Relaxed crystal structures

ZrIn2Ga (I4/mmm), relaxed in r2SCAN:
{"group": "I4/mmm", "cell": {"a": 4.108, "c": 9.782}, "sites": [["Zr", "2a", 0, 0, 0], ["In", "4d", 0, 0.5, 0.25], ["Ga", "2b", 0, 0, 0.5]]}

ZrRhCu2 (Pmmn), relaxed in r2SCAN:
{"group": "Pmmn", "origin": 1, "cell": {"a": 5.164, "b": 4.547, "c": 4.944}, "sites": [["Zr", "2a", 0, 0, 0.6378], ["Rh", "2b", 0, 0.5, 0.3191], ["Cu", "4f", 0.2521, 0, 0.1433]]}

ZrZnGe2 (P4/mmm), relaxed in r2SCAN:
{"group": "P4/mmm", "cell": {"a": 4.236, "c": 3.856}, "sites": [["Zr", "1a", 0, 0, 0], ["Zn", "1c", 0.5, 0.5, 0], ["Ge", "2e", 0, 0.5, 0.5]]}
